Relaxed structures from a DFT study of interstitial H in amorphous In-Ga-Zn oxide (In:Ga:Zn = 1:2:1)

They can include metastable forms and reference structures, such as a clean host or a free molecule. Learned potentials proposed many of the starting structures, and made any amorphous part.

A periodic cell (Ga36HIn18O99Zn18, charge +1), relaxed in r2SCAN:
172
Lattice="12.8828 0 0 0 12.8828 0 0 0 12.8828" pbc="T T T"
O 11.277 0.12 0.075
O 3.671 5.647 0.312
O 3.323 2.646 0.632
Ga 1.16 9.23 0.622
O 12.716 5.252 0.894
O 9.383 6.797 0.868
Ga 4.6 7.218 0.885
Zn 4.822 1.337 0.972
In 1.712 6.3 1.002
O 6.394 6.658 1.159
In 10.977 8.105 1.216
O 10.314 10.111 1.169
In 8.265 10.516 1.192
O 8.787 1.953 1.371
Ga 9.362 3.761 1.395
Ga 2.328 12.011 1.433
Ga 6.216 4.773 1.467
O 2.392 10.198 1.546
Zn 12.225 1.006 1.569
Ga 5.258 11.186 1.639
O 6.888 12.038 1.595
O 0.244 8.081 1.749
O 4.028 12.555 1.888
O 3.179 7.505 2.011
O 1.062 0.156 2.239
O 7.882 4.577 2.15
Zn 8.121 6.942 2.342
Zn 3.264 3.75 2.418
O 5.239 9.548 2.432
O 5.887 1.717 2.547
Ga 12.492 4.426 2.587
Ga 7.666 1.275 2.714
O 1.723 4.919 2.682
O 10.584 3.949 2.769
O 4.949 4.723 2.824
O 8.036 9.058 2.809
O 12.799 2.589 2.857
Zn 3.349 9.153 2.935
O 11.096 0.387 3.228
O 11.059 7.997 3.353
Ga 1.351 1.596 3.473
Ga 12.815 8.558 3.549
O 2.977 2.372 3.774
Ga 6.411 9.043 3.849
O 0.545 10.233 3.949
Zn 12.563 11.936 3.888
O 8.088 12.777 3.929
Zn 4.614 1.248 3.972
O 8.76 6.449 4.036
In 10.663 2.275 4.054
O 8.416 2.481 4.144
O 10.731 10.769 4.103
Zn 8.228 4.441 4.195
O 12.354 5.408 4.16
Ga 5.155 5.696 4.377
O 5.407 7.535 4.392
In 9.564 9.105 4.439
Ga 9.807 12.262 4.424
In 1.523 5.734 4.602
Zn 10.67 6.154 4.63
O 1.085 7.735 4.757
O 3.366 9.553 4.822
O 3.557 12.652 4.839
O 0.651 0.645 4.877
O 5.952 10.611 4.859
O 6.617 5.057 5.34
O 3.547 5.817 5.381
O 7.653 8.775 5.432
Ga 4.262 11.064 5.425
O 9.991 0.721 5.735
O 5.554 1.77 5.737
In 7.753 1.066 5.751
In 1.397 9.574 5.822
O 1.394 4.068 5.908
Ga 2.05 0.163 5.966
O 11.247 2.934 5.953
O 9.352 4.946 5.972
O 10.201 7.721 5.985
In 8.102 6.723 6.063
In 4.059 7.845 6.092
O 9 11.101 6.123
Ga 7.223 10.625 6.207
In 3.17 3.431 6.63
Zn 6.366 3.506 6.556
O 1.321 11.52 6.595
Ga 12.78 3.539 6.776
O 6.663 12.472 6.835
Ga 11.311 1.133 7.044
Ga 4.831 0.562 7.062
O 3.014 1.353 7.075
O 12.574 9.303 7.075
O 7.97 2.601 7.244
Ga 9.658 3.671 7.226
O 4.219 11.555 7.228
O 2.87 9.048 7.343
Ga 10.98 8.478 7.427
O 0.199 1.774 7.451
O 5.396 7.19 7.528
O 4.84 3.974 7.58
O 11.345 12.268 7.707
Ga 9.696 11.425 7.803
O 6.792 9.963 7.873
O 12.03 4.656 7.964
O 8.049 7.09 8.169
In 0.032 11.022 8.203
O 10.345 2.162 8.265
Ga 6.616 8.254 8.422
O 10.159 9.779 8.517
Zn 5.148 5.547 8.604
Ga 3.255 10.39 8.634
O 2.331 3.754 8.811
O 5.364 0.848 8.863
O 11.097 7.376 8.924
In 6.241 11.731 8.909
O 9.345 4.394 8.972
O 8.607 12.422 8.972
H 3.162 3.411 9.207
Ga 12.13 5.927 9.214
O 1.816 11.435 9.222
In 1.141 1.575 9.263
In 8.563 1.663 9.278
Ga 8.316 5.8 9.485
O 0.977 6.523 9.634
O 6.631 5.127 9.835
Zn 10.828 3.424 9.876
O 4.476 11.035 9.881
Ga 2.237 5.228 10.027
O 3.841 6.097 9.99
O 2.909 8.893 10.028
O 5.976 8.371 10.128
O 0.076 9.526 10.101
O 12.793 0.051 10.288
Ga 4.576 1.514 10.375
O 12.599 2.718 10.37
In 10.936 8.869 10.418
O 2.716 1.335 10.531
Ga 1.289 8.182 10.464
Ga 4.253 7.782 10.588
O 7.247 2.174 10.726
O 4.525 3.364 10.655
O 6.99 11.086 10.733
Zn 8.877 11.467 10.734
O 11.543 5.177 10.802
O 10.107 1.707 10.987
Ga 6.378 3.729 10.981
O 8.778 6.487 11.114
O 10.574 10.742 11.144
In 0.944 11.355 11.108
Ga 11.868 1.183 11.41
Zn 3.952 11.854 11.529
O 1.947 4.404 11.634
Ga 6.101 9.624 11.623
O 5.1 0.67 11.969
In 12.76 3.984 12.129
Ga 10.288 5.956 12.099
O 11.261 7.625 12.064
Ga 3.806 4.036 12.314
O 1.547 7.882 12.293
O 4.761 8.252 12.283
Zn 6.689 12.444 12.326
Zn 2.041 1.533 12.397
O 8.617 12.199 12.546
O 2.281 12.357 12.457
Zn 9.315 1.093 12.646
Zn 7.775 7.296 12.566
O 7.592 9.171 12.62
O 10.216 4.201 12.744
O 5.183 10.896 12.682
O 0.169 1.984 12.813
O 5.82 3.969 12.765
O 0.05 10.559 12.832
Ga 11.137 11.181 12.834

A periodic cell (Ga36HIn18O99Zn18, charge +1), relaxed in HSE06:
172
Lattice="12.8828 0 0 0 12.8828 0 0 0 12.8828" pbc="T T T"
O 11.267 0.121 0.09
O 3.652 5.619 0.326
O 3.325 2.631 0.619
Ga 1.138 9.23 0.614
O 12.755 5.234 0.907
O 9.382 6.81 0.869
Ga 4.596 7.186 0.867
Zn 4.812 1.315 0.972
In 1.715 6.303 1.018
O 6.389 6.646 1.161
In 10.965 8.116 1.211
O 10.302 10.11 1.16
In 8.259 10.487 1.181
O 8.804 1.978 1.384
Ga 9.386 3.779 1.404
Ga 2.316 11.998 1.406
Ga 6.224 4.767 1.466
O 2.362 10.19 1.547
Zn 12.227 1.011 1.577
Ga 5.239 11.15 1.606
O 6.872 11.966 1.555
O 0.223 8.088 1.741
O 4.021 12.526 1.841
O 3.183 7.501 1.989
O 7.892 4.576 2.146
O 1.06 0.143 2.222
Zn 3.272 3.761 2.419
Zn 8.131 6.939 2.35
O 5.233 9.547 2.448
O 5.904 1.704 2.534
Ga 12.524 4.42 2.602
Ga 7.69 1.357 2.75
O 1.734 4.934 2.706
O 10.612 3.94 2.772
O 4.967 4.729 2.831
O 8.036 9.047 2.81
O 12.823 2.586 2.858
Zn 3.349 9.145 2.921
O 11.101 0.408 3.257
O 11.053 8.005 3.343
Ga 1.366 1.576 3.453
Ga 12.807 8.555 3.542
O 2.989 2.344 3.719
Ga 6.421 9.047 3.852
Zn 12.565 11.939 3.898
O 8.091 12.819 3.922
Zn 4.634 1.262 3.979
O 8.779 6.444 4.044
O 0.522 10.224 3.964
In 10.673 2.289 4.066
O 10.698 10.783 4.092
O 8.437 2.506 4.168
Zn 8.231 4.461 4.206
O 12.372 5.395 4.177
Ga 5.16 5.713 4.381
O 5.438 7.544 4.409
In 9.571 9.108 4.43
Ga 9.801 12.285 4.421
In 1.533 5.739 4.62
Zn 10.692 6.161 4.643
O 1.07 7.732 4.746
O 3.373 9.546 4.816
O 3.585 12.633 4.808
O 0.689 0.633 4.867
O 5.972 10.596 4.878
O 6.623 5.071 5.339
O 3.546 5.88 5.356
O 7.688 8.779 5.434
Ga 4.277 11.052 5.41
O 5.6 1.742 5.73
O 9.985 0.728 5.75
In 7.768 1.055 5.771
In 1.407 9.559 5.806
Ga 2.092 0.138 5.935
O 11.262 2.922 5.958
O 1.413 4.099 5.958
O 9.363 4.952 5.991
O 10.22 7.738 5.984
In 8.136 6.733 6.061
In 4.067 7.855 6.086
O 9.004 11.126 6.134
Ga 7.242 10.621 6.219
Zn 6.359 3.499 6.528
O 1.35 11.505 6.57
In 3.129 3.407 6.736
Ga 12.776 3.559 6.784
O 6.676 12.466 6.856
O 3.047 1.336 7.032
Ga 4.856 0.549 7.054
Ga 11.309 1.161 7.053
O 12.592 9.305 7.068
O 7.967 2.599 7.248
Ga 9.638 3.68 7.248
O 4.221 11.557 7.204
O 2.872 9.054 7.326
Ga 10.997 8.49 7.428
O 0.201 1.803 7.477
O 4.835 3.998 7.539
O 5.37 7.211 7.541
O 11.365 12.289 7.704
Ga 9.716 11.444 7.803
O 12.027 4.69 7.948
O 6.802 9.961 7.876
O 8.03 7.078 8.161
In 0.044 11.031 8.151
O 10.335 2.179 8.275
Ga 6.61 8.254 8.411
O 10.19 9.8 8.507
Zn 5.137 5.551 8.595
Ga 3.233 10.396 8.613
O 5.352 0.831 8.863
O 2.337 3.744 8.854
O 11.11 7.397 8.928
In 6.22 11.714 8.906
O 9.338 4.409 8.981
O 8.632 12.432 8.977
Ga 12.122 5.933 9.218
O 1.783 11.423 9.213
In 1.086 1.584 9.302
In 8.561 1.655 9.277
H 3.128 3.386 9.308
Ga 8.293 5.8 9.488
O 0.968 6.524 9.647
O 6.616 5.121 9.832
O 4.45 11.044 9.848
Zn 10.787 3.434 9.924
Ga 2.229 5.241 10.04
O 3.832 6.097 9.987
O 2.906 8.883 10.018
O 5.967 8.38 10.112
O 0.084 9.522 10.11
O 12.777 0.072 10.32
Ga 4.562 1.494 10.371
O 12.572 2.736 10.39
In 10.958 8.883 10.413
O 2.697 1.342 10.512
Ga 1.292 8.182 10.471
Ga 4.252 7.782 10.568
O 7.25 2.188 10.704
O 4.517 3.341 10.66
O 6.975 11.082 10.723
Zn 8.868 11.472 10.73
O 11.544 5.19 10.807
O 10.096 1.723 11.008
Ga 6.365 3.724 10.974
O 8.757 6.464 11.121
In 0.907 11.354 11.091
O 10.559 10.731 11.151
Ga 11.849 1.199 11.439
Zn 3.943 11.835 11.517
O 1.943 4.395 11.629
Ga 6.105 9.605 11.611
O 5.093 0.646 11.955
In 12.762 3.997 12.134
Ga 10.28 5.971 12.092
O 11.233 7.64 12.062
Ga 3.801 4.02 12.315
O 1.539 7.88 12.298
O 4.782 8.201 12.264
Zn 6.675 12.403 12.329
Zn 2.032 1.524 12.39
O 2.259 12.336 12.43
O 8.614 12.195 12.538
Zn 7.763 7.283 12.573
O 7.591 9.161 12.607
Zn 9.303 1.081 12.667
O 5.148 10.844 12.656
O 0.159 1.995 12.811
O 5.818 3.983 12.757
O 10.239 4.229 12.759
O 0.034 10.557 12.818
Ga 11.122 11.185 12.832

A periodic cell (Ga36HIn18O99Zn18, charge -1), relaxed in r2SCAN:
172
Lattice="12.8828 0 0 0 12.8828 0 0 0 12.8828" pbc="T T T"
O 11.341 0.136 0.021
O 3.699 5.652 0.321
O 3.45 2.724 0.602
Ga 1.174 9.283 0.621
O 12.723 5.25 0.792
In 1.727 6.332 0.949
O 9.465 6.728 0.851
Ga 4.628 7.231 0.881
Zn 4.891 1.345 0.96
O 10.423 10.005 0.966
O 6.408 6.648 1.121
In 11.046 8.059 1.159
Ga 9.33 3.747 1.286
Zn 12.58 0.862 1.42
O 8.833 1.918 1.423
Ga 2.526 12.041 1.383
Ga 6.233 4.781 1.457
In 8.469 10.527 1.475
O 1.721 0.764 1.726
O 2.245 10.28 1.729
Ga 5.424 11.153 1.671
O 7.021 12.038 1.669
O 0.27 8.107 1.752
O 4.212 12.515 1.913
O 3.17 7.546 1.96
O 7.904 4.571 2.143
H 12.584 12.163 2.093
Zn 3.341 3.818 2.33
Zn 8.181 6.803 2.332
O 5.227 9.512 2.424
O 5.929 1.827 2.541
Ga 12.529 4.396 2.478
O 10.645 3.92 2.567
O 1.709 4.91 2.61
Ga 7.679 1.325 2.794
O 12.807 2.527 2.82
O 4.985 4.784 2.829
O 7.911 8.759 2.763
Zn 3.356 9.156 2.936
Ga 1.551 1.735 3.338
O 11.01 7.975 3.309
O 9.574 10.807 3.383
Ga 12.754 8.525 3.553
Zn 12.576 12.058 3.738
O 3.115 2.538 3.791
Ga 6.365 8.925 3.843
O 10.951 0.293 3.941
In 10.745 2.33 3.946
Zn 4.713 1.389 4.029
O 7.851 0.05 4.133
O 12.339 5.375 4.068
O 8.81 6.346 4.059
O 8.547 2.522 4.188
Zn 8.252 4.419 4.246
O 0.059 10.22 4.182
Ga 5.122 5.667 4.435
O 5.262 7.515 4.391
In 9.436 9.009 4.364
O 0.93 0.562 4.576
In 1.502 5.691 4.565
Ga 9.514 12.196 4.588
Zn 10.702 6.135 4.665
O 1.099 7.731 4.696
O 3.286 9.633 4.797
O 5.956 10.527 4.844
O 3.75 12.751 4.949
O 6.621 5.068 5.369
O 3.489 5.81 5.4
O 7.565 8.651 5.441
Ga 4.293 11.063 5.416
O 5.59 1.834 5.833
O 1.34 3.981 5.795
In 1.333 9.603 5.8
Ga 2.095 0.194 5.929
In 7.706 1.204 5.91
O 11.253 2.752 5.921
O 10.214 7.75 5.943
O 9.081 10.833 6.023
O 9.413 4.951 6.057
In 8.128 6.679 6.089
In 3.983 7.834 6.101
Ga 7.225 10.576 6.191
O 9.635 0.393 6.331
O 1.318 11.567 6.533
Zn 6.343 3.58 6.69
In 3.041 3.475 6.835
Ga 12.778 3.478 6.78
O 6.664 12.413 6.84
Ga 4.798 0.532 7.048
Ga 11.233 1.15 7.12
O 3.005 1.355 7.095
O 12.574 9.317 7.099
O 4.216 11.491 7.23
O 2.8 9.024 7.317
O 0.194 1.737 7.443
O 7.956 2.74 7.376
Ga 9.86 3.841 7.42
Ga 10.944 8.543 7.406
O 4.78 4.081 7.593
O 5.33 7.231 7.564
O 11.836 4.729 7.731
Ga 9.711 11.562 7.68
O 11.419 12.288 7.786
O 6.82 9.954 7.869
O 8.025 7.106 8.161
In 0.089 11.051 8.199
O 10.38 2.266 8.359
Ga 6.593 8.264 8.423
O 10.128 9.85 8.461
O 1.923 3.804 8.628
Ga 3.295 10.345 8.612
Zn 5.146 5.583 8.667
O 5.331 0.823 8.867
O 11.091 7.387 8.875
In 6.289 11.731 8.911
O 8.603 12.417 8.967
O 9.396 4.529 9.128
Ga 12.075 5.873 9.136
In 8.573 1.646 9.226
O 1.889 11.413 9.175
In 1.184 1.793 9.281
Ga 8.294 5.903 9.539
O 0.938 6.471 9.603
Ga 2.255 5.127 9.846
O 6.643 5.174 9.878
O 4.546 10.952 9.856
O 3.815 6.098 10.01
O 2.92 8.85 9.996
O 0.123 9.516 10.055
O 6.025 8.338 10.163
O 0.03 0.117 10.266
O 12.48 2.784 10.331
Ga 4.54 1.54 10.372
Zn 10.504 3.485 10.383
Ga 1.288 8.132 10.425
In 10.968 8.908 10.357
O 2.705 1.378 10.616
O 4.608 3.377 10.638
Ga 4.275 7.786 10.601
O 7.346 2.204 10.728
O 7.047 11.056 10.729
Zn 8.928 11.456 10.725
O 11.564 5.22 10.801
O 10.091 1.64 11.027
Ga 6.441 3.723 10.975
O 10.678 10.818 11.031
In 1.036 11.38 11.048
O 8.799 6.684 11.102
Ga 11.904 1.2 11.346
O 2.039 4.43 11.546
Zn 4.093 11.821 11.485
Ga 6.204 9.608 11.673
O 5.183 0.664 11.949
In 0.035 4.019 12
Ga 10.287 6.016 12.044
O 11.312 7.645 12
Ga 3.865 4.079 12.241
O 1.568 7.922 12.288
O 4.772 8.287 12.292
O 2.431 12.222 12.398
Zn 6.784 12.398 12.37
Zn 2.114 1.495 12.545
O 9.957 4.206 12.52
Zn 7.827 7.384 12.638
O 8.7 12.134 12.573
Zn 9.388 1.006 12.722
O 0.197 2.036 12.729
O 5.886 3.997 12.749
O 0.116 10.57 12.73
O 5.288 10.901 12.71
O 7.652 9.246 12.758
Ga 11.208 11.191 12.751

A periodic cell (Ga36HIn18O99Zn18, charge -1), relaxed in HSE06:
172
Lattice="12.8828 0 0 0 12.8828 0 0 0 12.8828" pbc="T T T"
O 11.328 0.148 0.034
O 3.677 5.624 0.338
O 3.456 2.708 0.603
Ga 1.145 9.287 0.606
O 12.755 5.238 0.805
O 9.472 6.741 0.869
Ga 4.622 7.195 0.874
Zn 4.891 1.32 0.956
In 1.726 6.337 0.964
O 10.414 10.031 0.984
O 6.402 6.633 1.143
In 11.025 8.092 1.163
Ga 9.346 3.762 1.307
Ga 2.516 12.021 1.34
Zn 12.572 0.869 1.422
O 8.829 1.948 1.432
Ga 6.241 4.77 1.467
In 8.457 10.499 1.484
Ga 5.397 11.102 1.621
O 6.995 11.953 1.622
O 1.719 0.739 1.704
O 0.241 8.123 1.744
O 2.231 10.268 1.708
O 4.207 12.48 1.839
O 3.171 7.535 1.948
H 12.594 12.148 2.083
O 7.913 4.576 2.152
Zn 3.347 3.826 2.335
Zn 8.196 6.784 2.359
O 5.221 9.5 2.436
O 5.937 1.816 2.536
Ga 12.556 4.393 2.493
O 10.673 3.906 2.571
O 1.716 4.924 2.63
Ga 7.698 1.419 2.837
O 12.827 2.525 2.816
O 5 4.778 2.841
O 7.916 8.74 2.776
Zn 3.348 9.15 2.917
Ga 1.559 1.707 3.315
O 11 7.995 3.31
O 9.54 10.801 3.396
Ga 12.745 8.538 3.546
Zn 12.576 12.061 3.74
O 3.111 2.518 3.763
Ga 6.375 8.925 3.845
O 10.938 0.302 3.902
Zn 4.711 1.375 4.027
In 10.77 2.332 3.955
O 7.856 0.089 4.12
O 12.355 5.372 4.08
O 8.835 6.332 4.087
O 8.575 2.544 4.207
O 0.061 10.219 4.187
Zn 8.261 4.428 4.296
Ga 5.131 5.675 4.44
O 5.304 7.515 4.408
In 9.436 9.018 4.378
O 0.922 0.57 4.574
In 1.512 5.705 4.574
Ga 9.507 12.212 4.568
Zn 10.729 6.169 4.659
O 1.079 7.733 4.684
O 3.301 9.606 4.79
O 3.709 12.69 4.811
O 5.975 10.511 4.857
O 6.623 5.069 5.381
O 3.49 5.87 5.366
Ga 4.301 11.059 5.371
O 7.593 8.645 5.453
O 5.596 1.782 5.823
O 1.36 4.034 5.846
In 1.349 9.586 5.783
Ga 2.138 0.152 5.865
In 7.715 1.18 5.935
O 11.303 2.751 5.906
O 10.235 7.767 5.948
O 9.081 10.853 6.026
O 9.412 4.955 6.113
In 8.155 6.683 6.104
In 4.004 7.843 6.093
Ga 7.237 10.568 6.202
O 9.658 0.398 6.307
O 1.337 11.55 6.494
Zn 6.321 3.553 6.679
Ga 12.793 3.491 6.79
In 3.013 3.421 6.882
O 6.68 12.397 6.862
O 3.034 1.326 7.02
Ga 4.819 0.523 7.072
Ga 11.238 1.176 7.117
O 12.605 9.315 7.1
O 4.197 11.527 7.169
O 2.823 9.038 7.3
O 7.894 2.689 7.397
Ga 10.971 8.555 7.408
O 0.195 1.772 7.486
Ga 9.938 3.905 7.484
O 4.748 4.1 7.541
O 5.324 7.242 7.567
Ga 9.729 11.583 7.67
O 11.837 4.734 7.757
O 11.438 12.31 7.772
O 6.82 9.949 7.872
In 0.103 11.069 8.138
O 8.019 7.098 8.17
O 10.362 2.28 8.333
Ga 6.592 8.262 8.416
O 10.166 9.873 8.448
Zn 5.131 5.578 8.644
Ga 3.283 10.364 8.58
O 1.92 3.788 8.66
O 5.323 0.811 8.881
O 11.108 7.406 8.883
In 6.305 11.725 8.915
O 8.624 12.439 8.96
In 8.568 1.669 9.209
O 9.396 4.537 9.175
Ga 12.07 5.884 9.169
O 1.86 11.402 9.16
In 1.129 1.825 9.337
Ga 8.267 5.9 9.553
O 0.938 6.469 9.616
O 4.537 10.974 9.797
Ga 2.253 5.128 9.855
O 6.624 5.159 9.86
O 3.808 6.096 9.994
O 2.927 8.846 9.994
O 6.019 8.344 10.149
O 0.138 9.512 10.063
O 0.016 0.148 10.295
In 10.998 8.937 10.347
Ga 4.522 1.524 10.381
O 12.437 2.817 10.363
Ga 1.302 8.134 10.43
Zn 10.426 3.529 10.525
O 2.687 1.383 10.611
Ga 4.277 7.778 10.585
O 7.378 2.238 10.725
O 4.606 3.356 10.653
O 7.052 11.043 10.72
Zn 8.934 11.489 10.716
O 11.567 5.255 10.838
O 10.078 1.652 11.048
Ga 6.43 3.722 10.975
O 10.672 10.818 11.04
In 0.995 11.385 11.025
O 8.757 6.649 11.13
Ga 11.881 1.223 11.369
O 2.039 4.417 11.543
Zn 4.087 11.796 11.458
Ga 6.224 9.58 11.659
O 5.182 0.637 11.934
In 0.045 4.031 12.011
O 11.265 7.688 12.006
Ga 10.274 6.053 12.055
Ga 3.861 4.061 12.25
O 1.553 7.918 12.295
O 4.804 8.22 12.277
O 2.414 12.186 12.358
Zn 6.775 12.349 12.374
Zn 2.104 1.489 12.545
O 9.958 4.236 12.538
O 8.701 12.14 12.561
Zn 9.37 1.006 12.742
O 0.191 2.049 12.731
O 5.885 4.016 12.748
Zn 7.801 7.363 12.667
O 0.095 10.574 12.716
O 5.256 10.839 12.665
O 7.652 9.229 12.761
Ga 11.19 11.208 12.755

A periodic cell (Ga36HIn18O99Zn18, charge -1), relaxed in r2SCAN:
172
Lattice="12.8828 0 0 0 12.8828 0 0 0 12.8828" pbc="T T T"
O 11.215 0.09 0.075
O 0.008 10.532 0.089
O 3.706 5.662 0.278
O 3.303 2.668 0.585
Ga 1.152 9.188 0.67
O 12.727 5.159 0.79
O 9.317 6.898 0.82
Zn 4.752 1.349 0.925
Ga 4.589 7.26 0.876
In 1.727 6.269 0.975
O 6.38 6.7 1.117
In 8.187 10.526 1.097
In 10.962 8.134 1.205
O 10.238 10.123 1.205
O 8.691 1.885 1.326
Ga 9.222 3.708 1.329
Ga 6.2 4.815 1.444
Ga 2.287 11.978 1.428
Zn 12.185 1.001 1.554
O 2.4 10.168 1.561
Ga 5.276 11.283 1.678
O 0.246 8.025 1.781
O 6.942 12.102 1.754
O 3.968 12.575 1.94
O 3.198 7.495 2.053
O 0.998 0.093 2.238
O 7.857 4.639 2.157
Zn 8.1 6.961 2.321
Zn 3.279 3.728 2.374
Ga 7.562 0.966 2.527
O 5.869 1.692 2.471
O 10.596 3.857 2.547
Ga 12.457 4.379 2.489
O 5.237 9.641 2.46
O 1.74 4.902 2.612
O 12.832 2.572 2.833
O 4.941 4.745 2.81
O 7.997 9.099 2.78
Zn 3.379 9.163 2.977
O 11.118 0.406 3.249
O 11.04 8.04 3.322
Ga 1.355 1.557 3.445
Ga 12.794 8.574 3.549
O 3.013 2.26 3.607
Ga 6.408 9.096 3.869
Zn 12.59 11.941 3.862
Zn 4.682 1.331 3.975
In 10.575 2.309 3.996
O 12.314 5.438 4.012
O 8.793 6.514 4.014
O 0.555 10.227 3.968
O 8.121 12.82 3.984
O 8.447 2.58 4.128
O 10.758 10.801 4.118
Zn 8.239 4.499 4.201
Ga 5.158 5.739 4.348
O 5.379 7.585 4.385
In 9.568 9.145 4.397
In 1.507 5.776 4.483
Ga 9.833 12.286 4.489
Zn 10.692 6.216 4.657
O 0.997 7.725 4.786
O 0.803 0.566 4.876
O 3.355 9.569 4.873
O 5.951 10.615 4.932
O 6.644 5.18 5.311
O 3.936 12.763 5.346
O 3.547 5.803 5.359
O 7.693 8.826 5.42
O 5.729 1.997 5.6
O 9.996 0.816 5.719
In 7.803 1.216 5.701
O 1.379 4.14 5.744
Ga 4.278 10.975 5.662
O 11.166 3.104 5.828
In 1.359 9.548 5.87
O 9.35 5.077 6.001
O 10.302 7.836 5.98
Ga 2.124 0.323 6.121
In 8.132 6.81 6.056
In 4.027 7.814 6.118
O 9.023 11.206 6.12
Ga 7.263 10.698 6.233
Zn 6.452 3.663 6.55
Ga 12.74 3.705 6.614
O 1.715 11.491 6.57
In 3.103 3.777 6.8
O 6.563 12.574 6.816
Ga 4.918 0.865 6.867
O 3.132 1.666 6.948
Ga 11.299 1.281 7.001
O 12.576 9.624 7.156
O 0.124 1.996 7.257
O 7.999 2.691 7.257
Ga 9.86 3.884 7.281
Ga 11.076 8.616 7.442
O 2.634 8.697 7.358
O 5.415 7.247 7.546
O 4.39 10.819 7.493
O 4.923 4.08 7.587
O 11.41 12.377 7.554
O 11.823 4.818 7.73
Ga 9.804 11.465 7.794
O 7.038 10.012 7.931
In 0.27 11.466 8.142
H 1.446 0.256 8.227
O 8.046 7.115 8.156
O 10.382 2.287 8.27
Ga 6.647 8.318 8.417
O 10.137 9.811 8.54
O 1.976 3.858 8.591
Zn 5.272 5.584 8.668
Ga 3.216 9.968 8.742
O 5.122 0.765 8.778
In 5.934 11.638 8.8
O 11.18 7.412 8.882
O 8.771 12.487 8.941
O 9.371 4.486 9.033
In 8.56 1.675 9.147
In 1.215 1.839 9.069
Ga 12.089 5.869 9.176
O 1.89 11.081 9.374
Ga 8.347 5.893 9.514
O 0.934 6.377 9.701
Ga 2.291 5.084 9.885
O 6.708 5.174 9.972
O 3.902 5.958 10.028
O 2.892 8.558 9.997
Zn 10.658 3.396 10.1
O 5.997 8.305 10.133
O 4.462 10.685 10.151
Ga 4.426 1.572 10.28
O 12.569 2.644 10.312
O 0.045 9.356 10.343
O 12.655 12.691 10.297
In 10.89 8.8 10.437
O 2.62 1.39 10.547
Ga 1.235 8.012 10.538
O 4.595 3.371 10.639
Ga 4.309 7.628 10.647
O 6.926 11.213 10.575
Zn 8.837 11.473 10.646
O 7.278 2.116 10.665
O 11.518 5.119 10.797
O 10.124 1.676 10.986
Ga 6.432 3.674 10.993
O 8.9 6.773 11.019
O 10.418 10.611 11.248
In 0.863 11.204 11.153
Ga 11.89 1.089 11.339
Ga 5.933 9.77 11.471
O 2.02 4.363 11.566
Zn 3.88 11.859 11.556
O 5 0.715 11.885
In 0.006 3.937 12
Ga 10.252 5.978 12.1
O 11.335 7.555 12.112
Zn 6.632 12.574 12.063
Ga 3.838 4.045 12.26
O 4.693 8.328 12.289
Zn 2.007 1.51 12.375
O 1.594 7.833 12.37
Zn 7.766 7.437 12.488
O 7.447 9.282 12.504
O 8.474 12.216 12.49
O 2.218 12.322 12.463
Zn 9.308 1.056 12.609
O 9.816 4.248 12.586
O 5.26 11.056 12.729
O 0.131 1.941 12.775
O 5.848 3.937 12.776
Ga 11.105 11.149 12.857
